Relaxed structures from a DFT study of these cases:
- HfCl4 adsorbed on a full inhibitor layer of butylamine (bound by BuNH2 + OH* → C4H10N* + H2O; 4.2 per nm²) on amorphous HfO2 with 6.7 OH per nm²
- the reaction HfCl4 → HfCl3* + Cl* at a full inhibitor layer of butylamine (bound by BuNH2 + OH* → C4H10N* + H2O; 4.2 per nm²) on amorphous HfO2 with 6.7 OH per nm²
- the reaction O-H* + HfCl4 → O-HfCl3* + HCl at a full inhibitor layer of butylamine (bound by BuNH2 + OH* → C4H10N* + H2O; 4.2 per nm²) on amorphous HfO2 with 6.7 OH per nm²
- the reaction [C4H10N]* + HfCl4 → Cl* + [C4H10N]HfCl3 at a full inhibitor layer of butylamine (bound by BuNH2 + OH* → C4H10N* + H2O; 4.2 per nm²) on amorphous HfO2 with 6.7 OH per nm²
- HfCl4 adsorbed on a full inhibitor layer of butylamine (bound by BuNH2 + OH* → C4H10N* + H2O; 4.2 per nm²), less one molecule per cell, on amorphous HfO2 with 6.7 OH per nm²
- the reaction HfCl4 → HfCl3* + Cl* at a full inhibitor layer of butylamine (bound by BuNH2 + OH* → C4H10N* + H2O; 4.2 per nm²), less one molecule per cell, on amorphous HfO2 with 6.7 OH per nm²
- the reaction [C4H10N]* + HfCl4 → Cl* + [C4H10N]HfCl3 at a full inhibitor layer of butylamine (bound by BuNH2 + OH* → C4H10N* + H2O; 4.2 per nm²), less one molecule per cell, on amorphous HfO2 with 6.7 OH per nm²
- the reaction O-H* + HfCl4 → O-HfCl3* + HCl at a full inhibitor layer of butylamine (bound by BuNH2 + OH* → C4H10N* + H2O; 4.2 per nm²), less one molecule per cell, on amorphous HfO2 with 6.7 OH per nm²

They can include metastable forms and reference structures, such as a clean host or a free molecule. Learned potentials proposed many of the starting structures, and made any amorphous part.

A slab (C20Cl4H59Hf29N5O58), relaxed in r2SCAN+rVV10 with the first 49 atoms held:
175
Lattice="11.0452 0 0 -0.3012 10.8186 0 0 0 32.5" pbc="T T F"
H 3.936 6.808 6
O 4.147 7.473 6.655
H 0.503 1.544 7.021
H 2.618 3.776 7.005
O 1.034 0.885 7.479
O 1.971 3.436 7.627
H 6.892 8.544 7.691
O 1.544 9.102 7.869
O 9.528 8.735 8.066
Hf 3.057 7.979 8.209
H 4.377 10.627 8.22
O 2.018 6.307 8.3
O 4.565 9.685 8.312
O 6.901 8.257 8.61
Hf -0.088 9.996 8.559
O 10.165 4.413 8.75
Hf 2.333 1.742 8.914
O 4.261 1.958 8.916
Hf 1.026 4.792 8.981
H 6.879 6.044 8.958
O 9.872 0.572 9.287
O 6.962 5.309 9.578
O 7.571 2.533 9.751
Hf 8.725 8.243 9.782
O 1.72 0.124 9.932
Hf 5.617 9.168 10.042
O 1.548 3.061 10.13
Hf 8.717 4.309 10.109
O 3.958 7.954 10.117
Hf 5.618 2.347 10.356
O 9.403 6.454 10.389
O 10.53 9.066 10.431
O 5.564 0.263 10.567
Hf 8.797 1.012 10.78
O 7.66 9.826 10.836
O 0.983 5.385 10.872
O 5.046 4.194 10.951
O 6.887 7.56 10.973
O 9.74 2.813 11.216
Hf 6.206 5.764 11.69
O 1.466 8.172 11.661
Hf 0.733 10.249 11.7
Hf -0.152 6.857 11.828
Hf 0.517 3.438 11.92
O 7.726 4.499 11.956
O 4.279 2.079 12.061
O 6.846 1.814 12.203
Hf 3.387 7.977 12.179
O 5.192 9.052 12.168
O 9.988 0.183 12.245
O 1.015 1.504 12.364
O 4.172 6.118 12.356
O 2.796 10.187 12.531
Hf 5.142 0.288 12.629
O 10.278 5.036 12.584
Hf 4.042 3.95 12.816
O 9.397 8.109 12.779
Hf 7.359 8.676 12.761
O 2.074 4.051 13.171
O 6.723 6.876 13.463
O 6.692 10.463 13.492
Hf 7.463 3.153 13.589
O 5.785 4.309 13.662
O 0.446 9.914 13.726
O 0.409 6.876 13.886
Hf 10.777 1.069 13.985
O -0.056 3.154 14.219
O 8.849 1.744 14.251
O 3.005 8.12 14.251
O 4.436 0.068 14.538
Hf 10.249 5.142 14.562
Hf 10.133 8.609 14.717
O 3.831 2.779 14.844
Hf 2.231 10.103 14.776
O 8.299 4.678 14.856
O 7.912 8.729 14.858
Hf 7.888 0.154 15.146
O 1.547 1.226 15.105
O 6.544 1.909 15.065
Hf 1.869 3.336 15.13
H 5.689 4.945 15.132
O 3.231 5.238 15.272
O 9.604 10.517 15.348
Hf 7.491 6.622 15.391
Hf 1.888 6.853 15.365
O 9.513 6.827 15.542
O 0.777 5.073 15.787
Hf 4.833 1.459 15.94
O 0.95 8.62 15.861
O 5.816 5.407 16.027
O 6.109 10.751 16.597
N 3.028 10.744 16.862
H 8.916 1.962 16.994
Hf 4.071 4.978 17.049
H 7.159 3.143 17.105
H 5.988 9.905 17.05
H 8.558 8.971 17.15
H 3.669 10.005 17.162
N 2.386 3.471 17.337
O 2.93 6.771 17.254
N 7.291 7.331 17.316
H 1.454 0.598 17.486
H 0.256 3.652 17.474
H 2.834 2.603 17.611
N 5.117 3.04 17.586
H 8.775 0.322 17.712
C 9.119 1.346 17.881
H 10.104 7.306 17.932
C 8.187 8.295 17.93
C 1.972 10.817 17.899
H 10.205 1.288 17.973
C 6.542 3.157 18.005
H 6.824 6.793 18.038
H 2.704 7.281 18.049
C 1.118 3.49 18.132
H 1.551 9.819 18.06
H 4.631 2.701 18.414
H 6.735 4.131 18.482
H 6.526 1.096 18.609
H 0.991 2.5 18.576
H 7.644 8.937 18.631
C 9.407 7.736 18.659
H 1.168 5.528 18.825
H 10.224 9.714 18.819
C 6.937 2.042 18.969
C 8.446 1.909 19.126
H 3.01 1.613 19.154
C 1.048 4.523 19.243
C 2.687 0.566 19.254
H 9.094 6.927 19.321
Cl 5.292 9.258 19.309
H 8.865 2.886 19.367
H 9.958 4.686 19.353
N 4.202 5.478 19.395
H 3.188 5.6 19.44
C 10.087 8.838 19.466
H 3.555 0.025 19.639
H 0.046 8.516 19.738
H 0.622 0.858 19.822
H 6.477 2.224 19.947
H 1.872 4.344 19.942
H 8.671 1.257 19.975
H 3.923 3.44 19.97
C 10.791 4.455 20.027
H 5.544 4.093 20.222
Cl 2.386 7.797 20.233
C 1.555 0.501 20.276
C 4.485 4.325 20.294
H 10.643 3.426 20.373
Hf 4.762 7.324 20.514
H 8.317 9.57 20.524
H 1.077 10.274 20.53
Cl 6.938 6.366 20.648
C 9.335 9.232 20.733
H -0.143 6.433 20.908
C 10.761 5.398 21.22
H 2.002 2.351 21.324
H 9.847 10.038 21.265
H 9.255 8.382 21.415
C 1.842 1.29 21.543
C 4.117 4.556 21.758
H 9.809 5.332 21.751
H 3.03 4.653 21.852
H 0.513 5.157 21.929
H 2.738 0.912 22.04
H 6.74 3.508 22.041
H 4.539 5.495 22.149
H 4.429 2.475 22.191
H 1.016 1.221 22.253
C 4.646 3.439 22.662
Cl 4.706 8.019 22.758
C 6.139 3.552 22.952
H 6.368 4.499 23.446
H 6.466 2.742 23.604
H 4.092 3.45 23.603

A slab (C20Cl4H59Hf29N5O58), relaxed in r2SCAN+rVV10 with the first 49 atoms held:
175
Lattice="11.0452 0 0 -0.3012 10.8186 0 0 0 32.5" pbc="T T F"
H 3.936 6.808 6
O 4.147 7.473 6.655
H 0.503 1.544 7.021
H 2.618 3.776 7.005
O 1.034 0.885 7.479
O 1.971 3.436 7.627
H 6.892 8.544 7.691
O 1.544 9.102 7.869
O 9.528 8.735 8.066
Hf 3.057 7.979 8.209
H 4.377 10.627 8.22
O 2.018 6.307 8.3
O 4.565 9.685 8.312
O 6.901 8.257 8.61
Hf -0.088 9.996 8.559
O 10.165 4.413 8.75
Hf 2.333 1.742 8.914
O 4.261 1.958 8.916
Hf 1.026 4.792 8.981
H 6.879 6.044 8.958
O 9.872 0.572 9.287
O 6.962 5.309 9.578
O 7.571 2.533 9.751
Hf 8.725 8.243 9.782
O 1.72 0.124 9.932
Hf 5.617 9.168 10.042
O 1.548 3.061 10.13
Hf 8.717 4.309 10.109
O 3.958 7.954 10.117
Hf 5.618 2.347 10.356
O 9.403 6.454 10.389
O 10.53 9.066 10.431
O 5.564 0.263 10.567
Hf 8.797 1.012 10.78
O 7.66 9.826 10.836
O 0.983 5.385 10.872
O 5.046 4.194 10.951
O 6.887 7.56 10.973
O 9.74 2.813 11.216
Hf 6.206 5.764 11.69
O 1.466 8.172 11.661
Hf 0.733 10.249 11.7
Hf -0.152 6.857 11.828
Hf 0.517 3.438 11.92
O 7.726 4.499 11.956
O 4.279 2.079 12.061
O 6.846 1.814 12.203
Hf 3.387 7.977 12.179
O 5.192 9.052 12.168
O 9.985 0.182 12.245
O 1.014 1.501 12.361
O 4.174 6.119 12.357
O 2.796 10.184 12.533
Hf 5.145 0.29 12.632
O 10.274 5.036 12.58
Hf 7.366 8.692 12.748
Hf 4.044 3.951 12.817
O 9.398 8.102 12.77
O 2.079 4.053 13.182
O 6.723 6.889 13.461
O 6.693 10.468 13.487
Hf 7.454 3.151 13.593
O 5.782 4.312 13.664
O 0.445 9.912 13.723
O 0.394 6.873 13.893
Hf 10.776 1.071 13.985
O -0.057 3.152 14.204
O 8.846 1.746 14.251
O 2.998 8.118 14.257
O 4.435 0.082 14.536
Hf 10.231 5.134 14.555
Hf 10.134 8.606 14.713
O 8.283 4.682 14.848
O 7.929 8.744 14.831
Hf 2.233 10.097 14.762
O 3.836 2.784 14.87
Hf 7.892 0.151 15.144
O 1.54 1.23 15.113
O 6.537 1.893 15.068
Hf 1.872 3.332 15.14
H 5.674 4.968 15.166
O 3.258 5.277 15.301
O 9.61 10.517 15.343
Hf 7.467 6.644 15.362
Hf 1.874 6.832 15.369
O 9.488 6.825 15.554
O 0.766 5.048 15.762
O 0.943 8.613 15.86
Hf 4.832 1.455 15.962
O 5.821 5.435 16.048
O 6.117 10.693 16.599
N 3.027 10.728 16.832
H 9.024 1.882 16.922
H 6.023 9.771 16.892
H 7.117 3.043 16.99
Hf 4.067 4.993 17.109
H 3.63 9.951 17.12
N 7.126 7.566 17.208
H 8.708 8.922 17.192
O 2.719 6.638 17.339
N 2.408 3.519 17.35
N 5.111 3.044 17.637
H 8.792 0.297 17.735
H 1.782 0.999 17.746
H 2.8 2.64 17.68
H 1.218 10.099 17.735
C 9.19 1.31 17.846
C 2.295 0.042 17.881
C 6.576 3.126 17.932
H 6.614 7.01 17.879
C 8.15 8.317 17.919
H 10.272 1.197 17.951
H 0.441 2.988 17.959
H 0.781 4.704 17.966
H 9.538 6.691 17.991
H 2.462 7.111 18.136
C 1.21 3.734 18.21
H 6.847 4.106 18.338
H 4.871 7.896 18.353
H 10.758 8.827 18.399
H 4.672 2.759 18.517
H 6.629 1.092 18.629
H 7.711 9.051 18.615
C 9.15 7.452 18.678
C 7.024 2.067 18.928
H 5.856 5.717 18.948
C 8.541 1.992 19.041
N 4.861 5.888 19.136
H 8.939 3.003 19.162
C 10.302 8.272 19.228
H 0.664 6.628 19.251
C 4.728 7.373 19.306
C 2.543 10.733 19.291
H 3.025 9.75 19.377
H 3.644 0.65 19.46
H 8.646 6.914 19.487
H 5.642 9.925 19.512
C 1.535 3.649 19.686
H 3.712 7.576 19.65
H 6.597 2.301 19.905
H 2.176 2.781 19.867
C 0.31 7.422 19.917
H 9.915 9.023 19.927
H 8.809 1.447 19.951
H 2.124 4.526 19.974
H 6.732 7.667 20.046
H 0.642 10.2 20.12
H 1.172 8.011 20.236
H 10.785 2.648 20.258
C 5.712 7.941 20.324
C 1.778 0.037 20.373
H 1.369 1.05 20.37
H 10.669 4.391 20.351
C 5.613 9.451 20.502
C 0.291 3.545 20.557
Cl 7.381 4.897 20.791
H -0.085 6.928 20.808
H 4.642 9.703 20.934
H 7.708 9.806 20.943
Hf 5.046 5.161 21.347
H 5.549 7.51 21.331
Cl 4.444 2.91 21.414
C 6.726 10.004 21.381
H 6.926 0.264 21.513
Cl 2.956 6.268 21.698
H 2.348 9.481 21.813
C 1.992 10.514 21.765
C 0.59 3.469 22.048
H 3.121 0.348 22.052
H 1.252 2.629 22.273
H 1.082 4.375 22.401
H 6.707 9.542 22.37
H 1.209 10.626 22.516
H 10.717 3.338 22.622
Cl 5.691 5.746 23.528

A slab (C20Cl4H59Hf29N5O58), relaxed in r2SCAN+rVV10 with the first 49 atoms held:
175
Lattice="11.0452 0 0 -0.3012 10.8186 0 0 0 32.5" pbc="T T F"
H 3.936 6.808 6
O 4.147 7.473 6.655
H 0.503 1.544 7.021
H 2.618 3.776 7.005
O 1.034 0.885 7.479
O 1.971 3.436 7.627
H 6.892 8.544 7.691
O 1.544 9.102 7.869
O 9.528 8.735 8.066
Hf 3.057 7.979 8.209
H 4.377 10.627 8.22
O 2.018 6.307 8.3
O 4.565 9.685 8.312
O 6.901 8.257 8.61
Hf -0.088 9.996 8.559
O 10.165 4.413 8.75
Hf 2.333 1.742 8.914
O 4.261 1.958 8.916
Hf 1.026 4.792 8.981
H 6.879 6.044 8.958
O 9.872 0.572 9.287
O 6.962 5.309 9.578
O 7.571 2.533 9.751
Hf 8.725 8.243 9.782
O 1.72 0.124 9.932
Hf 5.617 9.168 10.042
O 1.548 3.061 10.13
Hf 8.717 4.309 10.109
O 3.958 7.954 10.117
Hf 5.618 2.347 10.356
O 9.403 6.454 10.389
O 10.53 9.066 10.431
O 5.564 0.263 10.567
Hf 8.797 1.012 10.78
O 7.66 9.826 10.836
O 0.983 5.385 10.872
O 5.046 4.194 10.951
O 6.887 7.56 10.973
O 9.74 2.813 11.216
Hf 6.206 5.764 11.69
O 1.466 8.172 11.661
Hf 0.733 10.249 11.7
Hf -0.152 6.857 11.828
Hf 0.517 3.438 11.92
O 7.726 4.499 11.956
O 4.279 2.079 12.061
O 6.846 1.814 12.203
Hf 3.387 7.977 12.179
O 5.192 9.052 12.168
O 9.987 0.185 12.246
O 1.012 1.504 12.364
O 4.173 6.117 12.358
O 2.794 10.186 12.532
Hf 5.144 0.288 12.629
O 10.278 5.035 12.585
Hf 4.042 3.95 12.816
O 9.395 8.106 12.78
Hf 7.36 8.674 12.759
O 2.073 4.052 13.171
O 6.726 6.874 13.462
O 6.695 10.462 13.489
Hf 7.464 3.152 13.59
O 5.785 4.307 13.666
O 0.445 9.915 13.726
O 0.41 6.875 13.884
Hf 10.777 1.069 13.986
O -0.055 3.153 14.22
O 3.005 8.12 14.249
O 8.85 1.744 14.254
O 4.44 0.063 14.537
Hf 10.249 5.142 14.562
Hf 10.134 8.61 14.718
O 3.832 2.781 14.846
Hf 2.232 10.102 14.774
O 8.3 4.677 14.854
O 7.911 8.728 14.86
Hf 7.888 0.152 15.142
O 1.545 1.224 15.108
O 6.543 1.906 15.06
Hf 1.868 3.334 15.128
H 5.693 4.945 15.118
O 3.231 5.239 15.266
Hf 7.493 6.624 15.393
Hf 1.888 6.851 15.363
O 9.603 10.517 15.351
O 9.514 6.828 15.539
O 0.778 5.07 15.789
Hf 4.835 1.459 15.938
O 0.95 8.619 15.859
O 5.818 5.405 16.018
O 6.118 10.753 16.601
N 3.031 10.739 16.859
H 8.957 1.974 17.047
Hf 4.077 4.975 17.041
H 7.164 3.132 17.112
H 8.574 8.956 17.148
H 5.998 9.911 17.06
O 2.932 6.77 17.249
H 3.674 9.999 17.153
N 2.391 3.467 17.332
N 7.297 7.323 17.321
H 1.461 0.59 17.498
H 0.261 3.613 17.475
H 2.837 2.593 17.591
N 5.119 3.036 17.58
H 8.787 0.333 17.751
C 9.134 1.354 17.936
H 10.107 7.281 17.942
C 8.199 8.284 17.931
C 1.982 10.809 17.903
C 6.541 3.152 18.007
H 6.84 6.779 18.044
H 2.707 7.28 18.043
H 10.217 1.29 18.057
C 1.127 3.479 18.132
H 1.563 9.809 18.065
H 4.626 2.702 18.406
H 6.733 4.127 18.482
H 6.529 1.091 18.613
H 1.017 2.494 18.592
H 7.658 8.934 18.628
C 9.412 7.721 18.666
H 1.151 5.529 18.8
H 10.251 9.691 18.824
C 6.927 2.04 18.98
H 3.036 1.6 19.154
C 8.433 1.918 19.165
C 1.045 4.526 19.228
C 2.712 0.554 19.256
H 9.953 4.677 19.345
H 9.089 6.917 19.331
Cl 5.305 9.225 19.297
H 8.838 2.901 19.41
N 4.199 5.476 19.375
H 3.186 5.607 19.413
C 10.098 8.819 19.473
H 3.583 0.007 19.627
H 0.051 8.485 19.756
H 0.663 0.875 19.868
H 6.449 2.223 19.949
H 1.869 4.364 19.931
H 8.646 1.272 20.022
H 3.897 3.44 19.951
C 10.79 4.446 20.015
H 5.521 4.08 20.217
C 1.597 0.487 20.295
C 4.463 4.322 20.277
Cl 2.396 7.777 20.269
H 10.65 3.413 20.355
Hf 4.772 7.303 20.518
H 8.33 9.587 20.508
H 1.102 10.258 20.528
Cl 6.933 6.304 20.671
C 9.338 9.227 20.731
H -0.157 6.419 20.913
C 10.756 5.38 21.217
H 9.86 10.022 21.269
H 2.091 2.304 21.381
H 9.231 8.378 21.41
C 1.925 1.239 21.576
C 4.095 4.554 21.738
H 9.807 5.302 21.749
H 3.006 4.601 21.855
H 0.512 5.141 21.921
H 2.83 0.838 22.039
H 4.474 5.516 22.125
H 4.482 2.493 22.198
H 1.117 1.159 22.306
C 4.691 3.475 22.638
H 5.781 3.589 22.635
Cl 4.744 8.024 22.756
H 3.075 3.362 24.075
C 4.155 3.535 24.06
H 4.342 4.516 24.505
H 4.623 2.782 24.694

A slab (C20H59Hf28N5O58), relaxed in r2SCAN+rVV10 with the first 49 atoms held:
170
Lattice="11.0452 0 0 -0.3012 10.8186 0 0 0 30" pbc="T T F"
H 3.936 6.808 6
O 4.147 7.473 6.655
H 0.503 1.544 7.021
H 2.618 3.776 7.005
O 1.034 0.885 7.479
O 1.971 3.436 7.627
H 6.892 8.544 7.691
O 1.544 9.102 7.87
O 9.528 8.735 8.066
Hf 3.057 7.979 8.209
H 4.377 10.627 8.22
O 2.018 6.307 8.3
O 4.565 9.685 8.312
O 6.901 8.257 8.61
Hf -0.088 9.996 8.559
O 10.165 4.413 8.75
Hf 2.333 1.742 8.914
O 4.261 1.958 8.916
Hf 1.026 4.792 8.981
H 6.879 6.044 8.958
O 9.872 0.572 9.287
O 6.962 5.309 9.578
O 7.571 2.533 9.751
Hf 8.725 8.243 9.782
O 1.72 0.124 9.932
Hf 5.617 9.168 10.042
O 1.548 3.061 10.13
Hf 8.717 4.309 10.109
O 3.958 7.954 10.117
Hf 5.618 2.347 10.356
O 9.403 6.454 10.389
O 10.53 9.066 10.431
O 5.564 0.263 10.567
Hf 8.797 1.012 10.78
O 7.66 9.826 10.836
O 0.983 5.385 10.872
O 5.046 4.194 10.951
O 6.887 7.56 10.973
O 9.74 2.813 11.216
Hf 6.206 5.764 11.69
O 1.466 8.172 11.661
Hf 0.733 10.249 11.7
Hf -0.152 6.857 11.828
Hf 0.517 3.438 11.92
O 7.726 4.499 11.956
O 4.279 2.079 12.061
O 6.846 1.814 12.203
Hf 3.387 7.977 12.179
O 5.192 9.052 12.168
O 9.98 0.181 12.253
O 1.008 1.496 12.359
O 4.173 6.118 12.351
O 2.798 10.191 12.539
Hf 5.146 0.29 12.631
O 10.28 5.035 12.585
Hf 4.037 3.961 12.811
O 9.399 8.102 12.786
Hf 7.369 8.684 12.753
O 2.075 4.013 13.161
O 6.731 6.885 13.463
O 6.698 10.463 13.488
Hf 7.477 3.151 13.584
O 5.794 4.295 13.63
O 0.446 9.915 13.724
O 0.389 6.871 13.894
Hf 10.79 1.07 13.991
O -0.054 3.153 14.218
O 3.005 8.126 14.246
O 8.86 1.743 14.257
O 4.459 0.079 14.544
Hf 10.237 5.141 14.566
Hf 10.147 8.609 14.73
O 8.295 4.688 14.84
Hf 2.241 10.099 14.76
O 3.857 2.802 14.93
O 7.925 8.747 14.861
H 5.723 4.959 15.009
Hf 7.902 0.151 15.138
O 1.561 1.225 15.111
O 6.561 1.9 15.073
Hf 1.873 3.351 15.147
O 3.216 5.253 15.178
Hf 1.895 6.821 15.348
Hf 7.476 6.66 15.386
O 9.616 10.522 15.372
O 9.503 6.835 15.587
O 0.756 5.044 15.799
O 5.847 5.411 15.912
O 0.954 8.626 15.854
Hf 4.866 1.454 15.969
O 6.183 10.743 16.662
N 3.081 10.69 16.838
Hf 4.155 4.94 16.993
H 6.066 9.83 16.967
H 9.153 1.944 17.098
H 7.238 3.026 17.068
H 3.696 9.909 17.082
O 2.818 6.651 17.228
N 2.438 3.478 17.347
N 7.075 7.439 17.28
H 8.49 8.96 17.345
H 2.818 2.578 17.636
N 5.218 3.013 17.632
H 1.715 0.812 17.658
H 8.85 0.401 17.939
H 6.468 6.893 17.889
H 1.447 9.911 17.931
C 2.085 10.803 17.914
C 9.282 1.4 18.042
C 6.658 3.171 17.98
H 0.836 4.661 17.991
H 9.512 6.729 18.045
H 2.662 7.128 18.046
C 8.009 8.254 18.037
H 10.356 1.262 18.181
H 0.643 2.958 18.35
C 1.375 3.778 18.335
H 6.873 4.2 18.302
H 10.624 8.936 18.251
H 4.734 2.8 18.505
C 9.135 7.486 18.74
N 4.759 5.738 18.82
H 4.534 7.812 18.805
H 7.495 8.888 18.78
H 6.721 1.208 18.853
C 7.108 2.21 19.074
H 0.718 6.827 19.079
C 10.285 8.4 19.145
C 8.629 2.135 19.208
C 2.977 0.198 19.301
H 3.678 1.045 19.284
H 9.045 3.146 19.294
H 5.29 5.105 19.412
C 4.545 6.985 19.531
H 8.743 6.949 19.614
H 3.281 10.142 19.578
C 0.412 7.638 19.748
C 1.877 4.011 19.754
H 2.473 4.931 19.779
H 9.932 9.166 19.848
H 1.279 8.284 19.917
H 6.662 2.522 20.027
H 2.561 3.204 20.049
H 3.564 7.01 20.046
H 1.304 1.304 20.058
H 8.883 1.618 20.139
H 6.604 7.138 20.094
H 5.573 9.415 20.26
C 1.91 0.444 20.36
H -0.014 4.809 20.387
H 0.922 10.411 20.389
C 5.626 7.293 20.561
H 0.148 7.185 20.707
H 0.225 3.131 20.82
C 0.735 4.1 20.758
C 5.552 8.714 21.103
H 5.56 6.574 21.387
H 4.588 8.869 21.602
H 7.658 8.916 21.558
C 2.494 0.683 21.745
H 3.18 1.534 21.74
C 1.204 4.525 22.142
H 1.682 5.508 22.104
C 6.693 9.04 22.057
H 2.757 10.63 22.086
H 6.634 10.067 22.42
H 1.716 0.886 22.483
H 1.937 3.819 22.54
H 0.377 4.582 22.852
H 6.683 8.376 22.925

A slab (C20H59Hf28N5O58), relaxed in r2SCAN+rVV10 with the first 49 atoms held:
170
Lattice="11.0452 0 0 -0.3012 10.8186 0 0 0 30" pbc="T T F"
H 3.936 6.808 6
O 4.147 7.473 6.655
H 0.503 1.544 7.021
H 2.618 3.776 7.005
O 1.034 0.885 7.479
O 1.971 3.436 7.627
H 6.892 8.544 7.691
O 1.544 9.102 7.87
O 9.528 8.735 8.066
Hf 3.057 7.979 8.209
H 4.377 10.627 8.22
O 2.018 6.307 8.3
O 4.565 9.685 8.312
O 6.901 8.257 8.61
Hf -0.088 9.996 8.559
O 10.165 4.413 8.75
Hf 2.333 1.742 8.914
O 4.261 1.958 8.916
Hf 1.026 4.792 8.981
H 6.879 6.044 8.958
O 9.872 0.572 9.287
O 6.962 5.309 9.578
O 7.571 2.533 9.751
Hf 8.725 8.243 9.782
O 1.72 0.124 9.932
Hf 5.617 9.168 10.042
O 1.548 3.061 10.13
Hf 8.717 4.309 10.109
O 3.958 7.954 10.117
Hf 5.618 2.347 10.356
O 9.403 6.454 10.389
O 10.53 9.066 10.431
O 5.564 0.263 10.567
Hf 8.797 1.012 10.78
O 7.66 9.826 10.836
O 0.983 5.385 10.872
O 5.046 4.194 10.951
O 6.887 7.56 10.973
O 9.74 2.813 11.216
Hf 6.206 5.764 11.69
O 1.466 8.172 11.661
Hf 0.733 10.249 11.7
Hf -0.152 6.857 11.828
Hf 0.517 3.438 11.92
O 7.726 4.499 11.956
O 4.279 2.079 12.061
O 6.846 1.814 12.203
Hf 3.387 7.977 12.179
O 5.192 9.052 12.168
O 9.983 0.18 12.253
O 1.009 1.498 12.364
O 4.175 6.117 12.351
O 2.796 10.192 12.535
Hf 5.142 0.288 12.629
O 10.286 5.035 12.597
Hf 7.373 8.688 12.747
Hf 4.038 3.96 12.814
O 9.4 8.101 12.785
O 2.073 4.007 13.153
O 6.731 6.888 13.469
O 6.701 10.464 13.476
Hf 7.49 3.151 13.578
O 5.798 4.293 13.627
O 0.45 9.914 13.728
O 0.376 6.881 13.905
Hf 10.801 1.071 13.996
O 8.873 1.745 14.246
O -0.051 3.159 14.236
O 3.002 8.122 14.237
O 4.464 0.063 14.539
Hf 10.234 5.154 14.581
Hf 10.148 8.607 14.735
O 8.292 4.696 14.838
O 7.939 8.759 14.85
Hf 2.24 10.104 14.778
O 3.861 2.801 14.942
H 5.746 4.931 14.994
Hf 7.915 0.149 15.123
O 1.571 1.218 15.118
O 6.576 1.895 15.054
Hf 1.867 3.363 15.146
O 3.198 5.226 15.157
Hf 1.908 6.827 15.348
Hf 7.456 6.682 15.387
O 9.627 10.524 15.379
O 9.481 6.843 15.622
O 0.756 5.062 15.814
O 5.854 5.383 15.904
O 0.96 8.626 15.862
Hf 4.888 1.448 15.954
O 6.22 10.729 16.65
N 3.143 10.686 16.833
H 6.108 9.792 16.897
H 7.262 3.031 17.016
Hf 4.164 4.89 16.96
H 3.807 9.936 17.041
H 9.233 2.074 17.053
O 2.956 6.705 17.163
N 6.861 7.551 17.204
N 2.423 3.48 17.327
H 8.503 8.809 17.535
H 2.691 2.547 17.631
N 5.255 2.962 17.611
H 1.66 0.473 17.745
H 6.168 7.037 17.745
H 9.139 0.537 17.944
C 6.692 3.162 17.937
H 2.935 7.287 17.925
C 2.641 0.083 18.045
C 9.443 1.586 18.013
H 10.529 1.594 18.136
H 0.427 3.728 18.065
C 7.767 8.235 18.118
H 6.891 4.199 18.248
C 1.459 3.98 18.341
H 1.497 5.072 18.349
H 1.55 8.94 18.297
H 9.004 6.519 18.414
H 4.774 2.785 18.493
H 3.106 0.848 18.689
H 7.232 8.977 18.733
H 6.893 1.204 18.8
N 4.663 5.549 18.872
C 2.146 9.647 18.885
C 7.202 2.23 19.028
C 8.526 7.281 19.041
H 3.135 9.197 19.063
C 8.725 2.281 19.165
H 9.05 3.328 19.229
H 10.322 8.431 19.246
H 5.426 5.014 19.278
C 1.744 3.451 19.738
H 3.207 6.81 19.697
H 7.798 6.758 19.678
H 4.825 7.513 19.68
H 1.496 2.382 19.784
C 4.273 6.565 19.827
H 2.82 3.541 19.943
C 9.582 7.963 19.906
H 6.73 2.505 19.981
H 9.023 1.811 20.108
H 0.553 10.472 20.075
C 1.485 9.914 20.236
H 8.62 9.873 20.328
H 10.122 7.201 20.478
H -0.098 4.213 20.552
H 1.184 8.959 20.679
C 0.966 4.198 20.815
H 1.292 5.245 20.823
H 2.945 0.838 20.872
C 9.016 9.008 20.863
C 2.376 10.659 21.225
C 4.452 6.13 21.276
H 3.883 5.206 21.437
H 5.508 5.881 21.447
H 3.304 10.107 21.397
H 8.2 8.588 21.46
H 9.78 9.371 21.554
H 2.971 7.469 22.067
H 4.606 8.097 22.124
H 0.777 2.558 22.218
C 1.145 3.587 22.197
H 1.879 10.78 22.19
C 4.011 7.19 22.276
H 2.202 3.561 22.48
H 0.609 4.152 22.962
C 4.136 6.729 23.722
H 3.524 5.841 23.901
H 5.17 6.471 23.962
H 3.814 7.503 24.421
